Relaxed structures from a DFT study of an O vacancy in a stack of orthorhombic Hf0.5Zr0.5O2 between W(001) electrodes with 6.0 more O per nm²

They can include metastable forms and reference structures, such as a clean host or a free molecule. Learned potentials proposed many of the starting structures, and made any amorphous part.

A periodic cell (Hf30O135W78Zr30), relaxed in r2SCAN:
273
Lattice="11.3919 0 0 0.3881 11.6729 0 0.3466 0.543 26.3883" pbc="T T T"
W 9.265 4.964 0.012
W 6.687 6.89 0.044
W 11.187 7.625 0.005
W 8.467 9.476 0.042
W 1.514 10.387 0.004
W 9.901 0.418 0.123
W 2.948 1.522 0.121
W 0.424 3.213 0.09
W 2.28 5.928 0.09
W 4.044 8.738 0.056
W 7.017 4.601 1.544
W 6.262 9.158 1.544
W 7.706 0.102 1.579
W 0.711 0.949 1.575
W 5.164 2.01 1.562
W 9.546 2.71 1.599
W 2.604 3.756 1.585
W 11.389 5.429 1.603
W 4.447 6.481 1.573
W 8.882 7.23 1.568
W 1.874 8.211 1.561
W 10.668 9.888 1.565
W 3.721 10.961 1.573
W 9.914 0.53 3.205
W 2.961 1.485 3.184
W 7.362 2.359 3.176
W 0.372 3.226 3.199
W 4.809 4.186 3.152
W 9.192 5.019 3.171
W 2.223 5.96 3.181
W 6.65 6.855 3.152
W 11.046 7.718 3.169
W 4.078 8.673 3.166
W 8.485 9.529 3.164
W 1.497 10.436 3.166
W 5.915 11.371 3.152
W 7.724 0.112 4.747
W 0.743 1.013 4.708
W 5.177 1.929 4.721
W 9.554 2.792 4.732
W 2.592 3.713 4.661
W 6.99 4.591 4.71
W 11.389 5.488 4.714
W 4.43 6.406 4.659
W 8.83 7.289 4.689
W 1.864 8.201 4.667
W 6.275 9.094 4.668
W 10.69 9.997 4.694
W 3.722 10.905 4.652
W 9.891 0.629 6.34
W 2.988 1.436 6.298
W 0.383 3.289 6.339
W 4.783 4.178 6.319
W 9.162 5.026 6.297
W 2.212 5.955 6.285
W 6.591 6.817 6.284
W 11.023 7.75 6.267
W 4.054 8.638 6.31
W 8.534 9.561 6.307
W 1.546 10.444 6.275
W 5.92 11.279 6.287
W 7.343 2.348 6.351
W 2.602 3.701 7.637
W 4.349 6.453 7.714
W 6.362 9.098 7.723
W 3.727 10.87 7.687
W 0.709 0.963 7.784
W 8.703 7.222 7.81
W 1.693 8.08 7.777
W 10.76 10.097 7.758
W 5.309 1.812 7.883
W 9.632 2.963 7.929
W 7.038 4.64 7.905
W 11.255 5.728 7.912
W 8.111 11.524 8.118
O 6.154 0.705 9.317
O 9.837 6.371 9.284
O 11.796 11.42 9.349
O 8.314 3.846 9.382
O 1.614 1.792 9.497
O 2.674 4.236 9.474
O 10.528 9.056 9.465
O 5.527 9.331 9.488
O 8.82 0.972 9.628
O 7.75 7.761 9.587
O 4.766 2.728 9.731
O 4.073 6.719 9.667
O 3.408 10.749 9.67
O 1.729 8.312 9.771
O 10.582 2.971 9.861
O 6.254 5.163 9.854
O 0.593 5.536 9.922
O 8.183 10.44 9.972
Zr 3.666 8.702 10.279
Zr 4.346 4.718 10.49
Zr 8.1 5.853 10.463
Zr 11.354 7.401 10.507
Zr 10.138 10.799 10.528
Zr 0.992 3.651 10.572
Zr 2.074 11.867 10.728
Zr 8.842 2.47 10.896
Zr 6.99 9.115 10.925
Zr 5.297 1.318 11.047
O 2.705 4.063 11.882
O 9.781 6.431 11.894
O 5.07 8.727 11.921
O 6.197 11.099 11.919
O 0.573 11.166 11.917
O 7.09 1.785 11.963
O 1.21 1.891 12.014
O 8.068 4.323 12.037
O 10.677 8.943 11.953
O 3.501 0.646 12.063
O 7.249 7.186 12.122
O 2.779 9.796 12.116
O 4.275 5.962 12.193
O 9.247 0.296 12.325
O 1.368 7.363 12.335
O 4.909 2.977 12.424
O 0.439 4.673 12.526
O 10.014 2.707 12.59
O 8.158 9.626 12.587
Hf 0.971 9.325 13.122
Hf 4.555 10.42 13.13
Hf 11.063 1.058 13.25
Hf 2.914 2.422 13.182
Hf 9.956 4.677 13.236
Hf 2.204 5.702 13.157
Hf 9.18 7.976 13.2
Hf 7.839 11.595 13.208
Hf 5.501 7.092 13.267
Hf 6.704 3.345 13.43
O 5.157 8.751 14.431
O 0.683 11.011 14.422
O 7.219 1.66 14.463
O 1.252 1.871 14.502
O 2.828 4.044 14.499
O 9.663 6.33 14.492
O 3.692 6.604 14.527
O 10.591 8.795 14.471
O 6.082 11.164 14.457
O 8.237 4.119 14.584
O 6.219 5.789 14.627
O 3.722 1.378 14.803
O 7.786 8.012 14.844
O 3.367 10.472 14.814
O 1.064 5.792 14.943
O 1.645 8.446 14.912
O 9.974 1.093 15.005
O 10.648 3.778 15.048
O 8.563 10.752 14.973
O 5.483 3.395 15.083
Zr 6.877 9.633 15.744
Zr 2.012 0.324 15.76
Zr 5.487 1.388 15.822
Zr 1.103 3.784 15.809
Zr 4.4 5.008 15.782
Zr 7.987 6.042 15.79
Zr 11.384 7.292 15.779
Zr 3.482 8.43 15.766
Zr 10.44 10.736 15.779
Zr 8.98 2.621 15.863
O 7.376 1.931 17.033
O 9.802 6.613 17.025
O 5.333 8.951 17.001
O 10.76 9.085 17.024
O 0.87 11.293 16.994
O 6.284 11.401 17.024
O 1.421 2.11 17.088
O 2.937 4.294 17.11
O 8.329 4.429 17.087
O 3.839 6.775 17.073
O 3.29 0.404 17.401
O 5.722 5.086 17.385
O 7.347 7.143 17.444
O 2.888 9.508 17.442
O 8.112 9.715 17.445
O 4.936 2.436 17.54
O 0.476 4.819 17.52
O 1.205 7.382 17.476
O 9.83 11.796 17.502
O 10.153 2.726 17.556
Hf 11.206 1.14 18.332
Hf 6.69 3.496 18.281
Hf 9.993 4.747 18.339
Hf 5.49 7.066 18.339
Hf 9.094 8.146 18.3
Hf 1.024 9.41 18.273
Hf 4.65 10.477 18.286
Hf 7.945 11.728 18.277
Hf 3.063 2.417 18.387
Hf 2.188 5.821 18.396
O 0.677 11.03 19.516
O 6.171 11.164 19.547
O 7.284 1.717 19.567
O 8.21 4.17 19.595
O 3.735 6.45 19.646
O 9.65 6.395 19.584
O 5.142 8.706 19.564
O 10.619 8.856 19.555
O 1.311 1.781 19.663
O 2.694 4.005 19.702
O 5.453 3.505 19.909
O 1.717 8.411 19.924
O 9.988 1.18 19.998
O 3.782 1.371 20.007
O 10.697 3.79 20.012
O 6.185 6.068 19.988
O 7.884 8.167 19.978
O 3.422 10.486 19.955
O 8.607 10.771 19.975
O 0.994 5.83 20.082
Zr 5.641 1.439 20.813
Zr 10.424 10.828 20.813
Zr 8.975 2.694 20.887
Zr 7.977 6.158 20.896
Zr 11.366 7.393 20.858
Zr 3.492 8.493 20.891
Zr 6.929 9.702 20.929
Zr 2.519 11.978 20.937
Zr 4.479 4.919 20.953
Zr 1.031 3.798 21.067
O 10.774 9.226 22.129
O 0.853 11.317 22.054
O 6.339 11.529 22.104
O 7.443 2.042 22.214
O 8.331 4.508 22.16
O 9.849 6.72 22.161
O 5.337 9.075 22.155
O 1.513 2.132 22.338
O 5.005 2.713 22.309
O 3.837 6.875 22.259
O 10.427 2.976 22.406
O 2.936 4.382 22.356
O 1.343 7.674 22.418
O 5.833 5.222 22.474
O 7.4 7.376 22.526
O 2.889 9.718 22.461
O 8.244 9.898 22.522
O 9.858 12.092 22.453
O 3.394 0.514 22.574
O 0.513 5.111 22.63
Hf 11.162 1.23 23.266
Hf 6.682 3.579 23.434
Hf 9.974 4.886 23.385
Hf 2.187 6.111 23.366
Hf 5.581 7.151 23.379
Hf 1.015 9.632 23.353
Hf 7.973 11.861 23.438
Hf 3.354 2.463 23.452
Hf 9.185 8.281 23.469
Hf 4.658 10.539 23.492
O 5.012 3.766 24.637
O 9.37 6.425 24.643
O 10.877 8.803 24.601
O 6.33 11.047 24.592
O 0.941 11.367 24.582
O 8.293 3.957 24.718
O 5.03 8.638 24.672
O 6.972 1.734 24.831
O 4.149 1.245 24.944
O 10.191 1.831 24.861
O 3.645 5.949 24.853
O 9.162 11.069 24.878
O 2.062 2.952 25.017
O 6.323 6.196 25.006
O 1.431 7.204 25.008
O 3.205 10.264 25.024
O 11.016 4.534 25.092
O 7.959 8.64 25.069
W 5.146 4.849 26.263
W 6.211 12.051 26.303
W 7.723 2.944 26.385

A periodic cell (Hf30O135W78Zr30), relaxed in HSE06:
273
Lattice="11.3919 0 0 0.3881 11.6729 0 0.3466 0.543 26.3883" pbc="T T T"
W 9.271 4.985 0.018
W 8.484 9.492 0.035
W 9.938 0.456 0.147
W 2.962 1.569 0.126
W 0.43 3.247 0.094
W 2.274 5.958 0.093
W 6.693 6.919 0.053
W 4.066 8.773 0.056
W 7.023 4.623 1.546
W 6.272 9.186 1.541
W 7.723 0.13 1.581
W 0.722 0.985 1.585
W 5.173 2.034 1.565
W 9.552 2.746 1.604
W 2.607 3.787 1.59
W 11.395 5.469 1.603
W 4.447 6.507 1.571
W 8.884 7.253 1.571
W 1.891 8.246 1.57
W 10.675 9.919 1.574
W 3.725 10.994 1.573
W 9.924 0.562 3.218
W 2.97 1.517 3.194
W 7.37 2.388 3.179
W 0.381 3.259 3.206
W 4.815 4.214 3.162
W 9.198 5.049 3.177
W 2.23 5.992 3.189
W 6.656 6.885 3.159
W 11.051 7.747 3.171
W 4.088 8.705 3.173
W 8.495 9.561 3.168
W 1.506 10.47 3.172
W 5.921 11.4 3.154
W 3.727 10.937 4.65
W 7.732 0.139 4.744
W 0.749 1.044 4.713
W 5.184 1.96 4.722
W 9.561 2.821 4.73
W 2.597 3.745 4.656
W 6.996 4.621 4.711
W 11.393 5.519 4.712
W 4.437 6.44 4.657
W 8.833 7.319 4.683
W 1.868 8.233 4.674
W 6.282 9.123 4.664
W 10.694 10.022 4.692
W 2.988 1.472 6.3
W 7.347 2.378 6.347
W 0.389 3.319 6.341
W 4.785 4.216 6.324
W 9.166 5.059 6.301
W 2.225 5.992 6.282
W 6.6 6.85 6.29
W 11.013 7.78 6.257
W 4.057 8.675 6.318
W 8.54 9.589 6.31
W 1.545 10.481 6.28
W 5.923 11.305 6.285
W 9.89 0.652 6.351
W 2.6 3.742 7.628
W 4.36 6.483 7.704
W 6.379 9.147 7.728
W 3.732 10.925 7.68
W 0.692 0.967 7.804
W 8.704 7.238 7.821
W 1.639 8.056 7.808
W 10.775 10.111 7.768
W 5.346 1.809 7.902
W 9.627 2.989 7.922
W 7.047 4.67 7.911
W 11.274 5.788 7.935
W 8.126 11.542 8.132
O 6.173 0.721 9.331
O 9.855 6.394 9.283
O 11.794 11.436 9.341
O 8.331 3.864 9.371
O 1.597 1.767 9.519
O 2.67 4.209 9.475
O 10.573 9.075 9.476
O 5.559 9.344 9.489
O 7.778 7.761 9.612
O 3.396 10.736 9.649
O 8.82 0.964 9.659
O 4.092 6.724 9.656
O 4.797 2.733 9.754
O 10.577 2.976 9.837
O 1.752 8.293 9.782
O 6.27 5.169 9.851
O 0.594 5.527 9.927
O 8.194 10.431 9.977
Zr 3.69 8.71 10.253
Zr 4.35 4.728 10.452
Zr 8.111 5.859 10.459
Zr 11.368 7.396 10.516
Zr 10.14 10.8 10.521
Zr 0.992 3.635 10.567
Zr 2.085 11.858 10.742
Zr 8.84 2.483 10.882
Zr 7.007 9.111 10.931
Zr 5.312 1.317 11.062
O 2.718 4.046 11.873
O 9.783 6.42 11.893
O 5.08 8.716 11.902
O 6.203 11.102 11.931
O 0.585 11.156 11.907
O 3.503 0.632 12.039
O 7.108 1.786 11.963
O 1.216 1.876 12.018
O 8.076 4.316 12.031
O 10.682 8.927 11.957
O 7.254 7.179 12.119
O 2.791 9.779 12.1
O 4.296 5.934 12.175
O 9.258 0.26 12.338
O 1.363 7.343 12.336
O 4.913 2.918 12.458
O 0.444 4.648 12.508
O 10.017 2.692 12.557
O 8.153 9.61 12.589
Hf 0.975 9.306 13.125
Hf 4.56 10.402 13.134
Hf 2.919 2.405 13.186
Hf 9.962 4.657 13.236
Hf 2.201 5.678 13.155
Hf 9.181 7.962 13.204
Hf 7.849 11.581 13.221
Hf 11.059 1.043 13.251
Hf 5.502 7.073 13.26
Hf 6.705 3.333 13.439
O 5.141 8.731 14.418
O 0.665 10.994 14.417
O 7.198 1.643 14.468
O 1.26 1.839 14.507
O 2.813 4.027 14.5
O 9.651 6.311 14.491
O 3.7 6.575 14.521
O 10.603 8.765 14.472
O 6.091 11.132 14.464
O 8.248 4.092 14.585
O 6.224 5.767 14.623
O 3.726 1.346 14.806
O 7.779 7.994 14.849
O 3.351 10.453 14.804
O 1.044 5.769 14.935
O 1.651 8.414 14.912
O 9.955 1.077 14.998
O 10.655 3.739 15.036
O 8.567 10.72 14.979
O 5.474 3.381 15.09
Zr 6.878 9.617 15.749
Zr 5.486 1.377 15.825
Zr 1.099 3.767 15.812
Zr 4.396 4.99 15.785
Zr 7.988 6.029 15.787
Zr 11.384 7.275 15.78
Zr 3.482 8.411 15.762
Zr 10.44 10.725 15.78
Zr 2.403 11.979 15.763
Zr 8.982 2.605 15.871
O 7.371 1.919 17.03
O 9.796 6.598 17.019
O 5.325 8.937 16.987
O 10.755 9.07 17.017
O 0.864 11.279 16.983
O 6.278 11.388 17.019
O 1.417 2.094 17.084
O 2.928 4.28 17.104
O 8.323 4.415 17.082
O 3.835 6.759 17.063
O 3.276 0.387 17.403
O 5.706 5.068 17.384
O 7.341 7.121 17.434
O 2.882 9.488 17.428
O 8.097 9.697 17.447
O 4.93 2.414 17.538
O 10.148 2.712 17.549
O 0.469 4.799 17.511
O 1.194 7.363 17.47
O 9.822 11.782 17.489
Hf 11.196 1.117 18.332
Hf 6.679 3.477 18.284
Hf 9.983 4.727 18.344
Hf 5.484 7.044 18.336
Hf 9.081 8.125 18.301
Hf 1.016 9.387 18.27
Hf 4.638 10.456 18.284
Hf 7.936 11.711 18.277
Hf 3.054 2.394 18.392
Hf 2.174 5.8 18.398
O 0.637 11.006 19.499
O 6.168 11.142 19.54
O 7.257 1.701 19.566
O 8.214 4.136 19.592
O 3.733 6.422 19.645
O 9.622 6.377 19.585
O 5.111 8.69 19.55
O 10.615 8.823 19.553
O 1.316 1.739 19.657
O 2.669 3.99 19.701
O 5.433 3.49 19.915
O 1.713 8.384 19.921
O 9.967 1.163 19.995
O 3.781 1.352 20.017
O 10.696 3.761 20.013
O 6.185 6.041 19.981
O 7.86 8.149 19.976
O 3.401 10.471 19.957
O 8.605 10.746 19.971
O 0.968 5.814 20.079
Zr 5.632 1.435 20.818
Zr 10.417 10.814 20.813
Zr 8.975 2.68 20.889
Zr 7.965 6.151 20.902
Zr 11.356 7.382 20.862
Zr 3.479 8.483 20.888
Zr 6.924 9.696 20.916
Zr 2.522 11.967 20.946
Zr 4.476 4.913 20.951
Zr 1.019 3.799 21.071
O 0.847 11.302 22.033
O 5.333 9.051 22.135
O 10.762 9.212 22.122
O 6.32 11.511 22.085
O 7.433 2.024 22.205
O 8.323 4.496 22.152
O 9.84 6.705 22.16
O 1.497 2.126 22.333
O 5.002 2.699 22.325
O 2.932 4.378 22.347
O 3.824 6.869 22.261
O 10.409 2.962 22.407
O 1.325 7.654 22.409
O 9.851 12.071 22.45
O 5.824 5.222 22.463
O 7.396 7.356 22.528
O 2.883 9.697 22.46
O 8.218 9.884 22.511
O 3.373 0.509 22.587
O 0.511 5.092 22.632
Hf 11.154 1.204 23.258
Hf 3.333 2.462 23.45
Hf 6.679 3.575 23.424
Hf 9.964 4.872 23.393
Hf 2.181 6.109 23.373
Hf 5.573 7.15 23.383
Hf 1.001 9.612 23.364
Hf 7.948 11.844 23.427
Hf 9.168 8.271 23.472
Hf 4.648 10.512 23.473
O 9.363 6.416 24.649
O 10.853 8.806 24.596
O 6.287 11.084 24.584
O 0.953 11.353 24.552
O 5.066 3.81 24.66
O 8.29 3.941 24.711
O 5.017 8.658 24.661
O 6.971 1.729 24.848
O 10.219 1.814 24.875
O 3.627 5.948 24.869
O 9.116 11.038 24.855
O 4.152 1.31 24.961
O 2.078 2.99 25.027
O 6.31 6.233 25.026
O 1.468 7.275 25.004
O 3.226 10.297 25.036
O 11.018 4.559 25.102
O 7.951 8.638 25.074
W 5.153 4.88 26.275
W 6.226 12.087 26.292
W 7.731 2.951 26.383
W 11.57 8.241 26.384
W 1.865 10.903 26.38

A periodic cell (Hf30O135W78Zr30), relaxed in HSE06:
273
Lattice="11.3919 0 0 0.3881 11.6729 0 0.3466 0.543 26.3883" pbc="T T T"
W 9.299 4.971 0.013
W 4.103 8.769 0.048
W 8.515 9.475 0.029
W 2.994 1.561 0.112
W 0.449 3.232 0.087
W 2.298 5.95 0.083
W 6.721 6.906 0.051
W 9.977 0.443 0.154
W 7.054 4.606 1.547
W 7.756 0.111 1.592
W 0.758 0.975 1.591
W 5.204 2.012 1.573
W 9.581 2.735 1.606
W 2.64 3.778 1.59
W 11.428 5.454 1.604
W 4.474 6.503 1.574
W 8.92 7.237 1.578
W 1.921 8.235 1.563
W 6.308 9.173 1.55
W 10.706 9.902 1.579
W 3.761 10.989 1.58
W 9.96 0.548 3.221
W 3.005 1.502 3.206
W 7.404 2.37 3.182
W 0.414 3.244 3.213
W 4.846 4.196 3.164
W 9.235 5.033 3.179
W 2.259 5.974 3.188
W 6.691 6.873 3.155
W 11.085 7.734 3.177
W 4.121 8.694 3.171
W 8.531 9.547 3.171
W 1.542 10.458 3.178
W 5.956 11.384 3.166
W 4.471 6.422 4.643
W 0.791 1.028 4.725
W 5.218 1.934 4.732
W 9.599 2.805 4.736
W 2.629 3.723 4.671
W 7.033 4.602 4.704
W 11.427 5.503 4.719
W 8.869 7.304 4.689
W 1.901 8.216 4.675
W 6.319 9.113 4.679
W 10.728 10.007 4.7
W 3.764 10.925 4.671
W 7.766 0.121 4.759
W 9.932 0.638 6.349
W 3.028 1.439 6.333
W 7.384 2.366 6.348
W 4.821 4.187 6.31
W 9.208 5.044 6.299
W 2.252 5.971 6.284
W 6.64 6.839 6.268
W 11.055 7.765 6.271
W 4.093 8.655 6.301
W 8.58 9.574 6.311
W 1.586 10.461 6.295
W 5.961 11.293 6.311
W 0.429 3.304 6.362
W 4.42 6.448 7.649
W 2.649 3.726 7.668
W 3.774 10.831 7.73
W 0.745 0.987 7.817
W 8.729 7.228 7.824
W 1.686 8.034 7.819
W 6.406 9.126 7.78
W 10.816 10.116 7.775
W 5.392 1.831 7.929
W 9.651 2.961 7.94
W 7.094 4.654 7.894
W 11.301 5.776 7.955
W 8.156 11.523 8.139
O 6.194 0.72 9.32
O 9.865 6.394 9.292
O 11.806 11.433 9.335
O 8.366 3.862 9.351
O 1.652 1.738 9.513
O 2.742 4.214 9.505
O 4.227 6.709 9.548
O 10.62 9.081 9.469
O 5.537 9.285 9.51
O 8.853 1.01 9.594
O 7.78 7.806 9.574
O 3.354 10.625 9.663
O 4.869 2.793 9.816
O 10.639 2.994 9.83
O 6.308 5.199 9.77
O 1.785 8.192 9.809
O 0.619 5.544 9.924
O 8.235 10.456 9.973
Zr 3.702 8.546 10.395
Zr 8.1 5.888 10.472
Zr 10.17 10.819 10.53
Zr 1.053 3.653 10.584
Zr 4.433 4.857 10.56
Zr 11.337 7.411 10.558
Zr 2.125 11.841 10.762
Zr 8.889 2.48 10.906
Zr 7.03 9.151 10.965
Zr 5.285 1.31 11.076
O 7.104 1.901 11.889
O 2.846 4.097 11.946
O 9.784 6.485 11.884
O 3.782 6.556 11.909
O 5.17 8.773 11.937
O 10.636 9.022 11.936
O 6.24 11.136 11.916
O 0.613 11.185 11.925
O 3.451 0.537 12.039
O 1.246 1.913 12.013
O 8.219 4.338 11.959
O 7.278 7.25 12.124
O 2.797 9.667 12.163
O 9.254 0.349 12.272
O 1.131 7.363 12.41
O 0.462 4.651 12.459
O 10.059 2.722 12.581
O 8.16 9.686 12.618
O 4.874 2.578 12.67
Hf 2.158 5.742 13.135
Hf 5.385 6.96 13.147
Hf 4.576 10.402 13.144
Hf 2.912 2.416 13.249
Hf 9.972 4.712 13.214
Hf 9.175 8.027 13.213
Hf 0.95 9.331 13.151
Hf 7.857 11.678 13.226
Hf 11.079 1.083 13.269
Hf 6.616 3.542 13.262
O 7.235 1.729 14.438
O 5.172 8.729 14.411
O 0.664 11.027 14.438
O 6.08 11.213 14.434
O 1.226 1.85 14.527
O 2.756 4.047 14.518
O 8.174 4.224 14.495
O 9.678 6.368 14.473
O 3.679 6.539 14.453
O 10.608 8.834 14.472
O 3.375 10.481 14.827
O 3.677 1.401 14.934
O 6.139 6.066 14.875
O 7.899 8.097 14.93
O 1.659 8.429 14.926
O 9.936 1.116 14.999
O 10.601 3.787 15.03
O 1.009 5.794 14.955
O 8.54 10.803 14.994
O 5.527 3.493 15.07
Zr 5.55 1.446 15.741
Zr 3.516 8.427 15.731
Zr 6.849 9.658 15.718
Zr 8.892 2.682 15.765
Zr 1.064 3.794 15.811
Zr 4.396 5.015 15.773
Zr 7.977 6.102 15.762
Zr 11.362 7.313 15.768
Zr 10.419 10.765 15.783
Zr 2.39 11.988 15.79
O 7.36 1.933 17.01
O 8.262 4.436 17.035
O 9.79 6.615 17.019
O 3.797 6.789 17.034
O 5.318 8.95 16.985
O 10.725 9.098 17.016
O 0.827 11.303 16.992
O 6.221 11.434 16.986
O 1.378 2.12 17.079
O 2.894 4.296 17.096
O 2.871 9.494 17.421
O 3.171 0.395 17.514
O 4.918 2.423 17.518
O 10.077 2.732 17.517
O 0.443 4.804 17.533
O 5.61 5.075 17.492
O 7.344 7.114 17.5
O 1.142 7.385 17.503
O 8.039 9.723 17.466
O 9.806 11.772 17.531
Hf 11.143 1.166 18.302
Hf 6.641 3.489 18.273
Hf 9.935 4.74 18.301
Hf 5.465 7.057 18.315
Hf 9.059 8.152 18.285
Hf 1.003 9.409 18.261
Hf 4.615 10.474 18.272
Hf 7.897 11.731 18.255
Hf 3.044 2.415 18.351
Hf 2.152 5.821 18.368
O 5.137 8.725 19.545
O 10.596 8.882 19.543
O 0.685 11.058 19.505
O 6.135 11.194 19.526
O 7.249 1.729 19.553
O 1.264 1.836 19.643
O 8.176 4.195 19.569
O 9.637 6.405 19.572
O 3.697 6.492 19.626
O 2.695 4.029 19.681
O 9.965 1.169 20.019
O 3.73 1.407 20.048
O 5.445 3.494 19.97
O 10.646 3.789 20.01
O 6.136 6.103 20.033
O 7.887 8.162 20.015
O 1.674 8.426 19.955
O 3.412 10.471 19.998
O 8.562 10.781 19.988
O 0.977 5.817 20.091
Zr 5.607 1.438 20.807
Zr 11.32 7.384 20.828
Zr 10.408 10.805 20.773
Zr 8.933 2.699 20.85
Zr 4.437 4.956 20.916
Zr 7.962 6.155 20.876
Zr 3.481 8.471 20.864
Zr 6.881 9.704 20.876
Zr 2.443 11.995 20.859
Zr 1.02 3.794 20.991
O 0.84 11.249 22.022
O 8.28 4.481 22.138
O 5.322 8.997 22.122
O 10.703 9.188 22.111
O 6.252 11.482 22.082
O 7.427 1.97 22.186
O 9.828 6.661 22.152
O 3.777 6.831 22.238
O 1.426 2.098 22.293
O 2.924 4.324 22.327
O 4.996 2.593 22.413
O 10.308 2.903 22.426
O 1.228 7.588 22.435
O 5.752 5.172 22.488
O 2.872 9.563 22.531
O 8.141 9.838 22.527
O 9.833 11.974 22.471
O 0.496 5 22.632
O 7.383 7.282 22.566
O 3.652 12.113 22.58
Hf 11.113 1.156 23.23
Hf 0.965 9.565 23.332
Hf 3.247 2.385 23.39
Hf 6.674 3.546 23.385
Hf 9.95 4.819 23.376
Hf 2.146 6.061 23.355
Hf 5.537 7.105 23.38
Hf 9.137 8.232 23.448
Hf 4.621 10.478 23.43
Hf 7.915 11.788 23.4
O 10.833 8.775 24.61
O 6.245 11.06 24.591
O 0.953 11.302 24.552
O 5.209 3.816 24.75
O 8.296 3.874 24.692
O 9.351 6.373 24.653
O 5.005 8.637 24.658
O 3.627 5.934 24.845
O 4.136 1.331 24.938
O 6.989 1.664 24.876
O 10.282 1.8 24.892
O 9.087 11.021 24.857
O 2.083 2.982 25.019
O 6.318 6.243 25.043
O 1.464 7.242 25.013
O 11.025 4.546 25.105
O 7.965 8.622 25.086
O 3.266 10.318 25.063
W 5.196 4.877 26.307
W 6.269 12.066 26.286
W 7.761 2.904 26.369
W 11.573 8.217 26.383
W 1.894 10.894 26.377
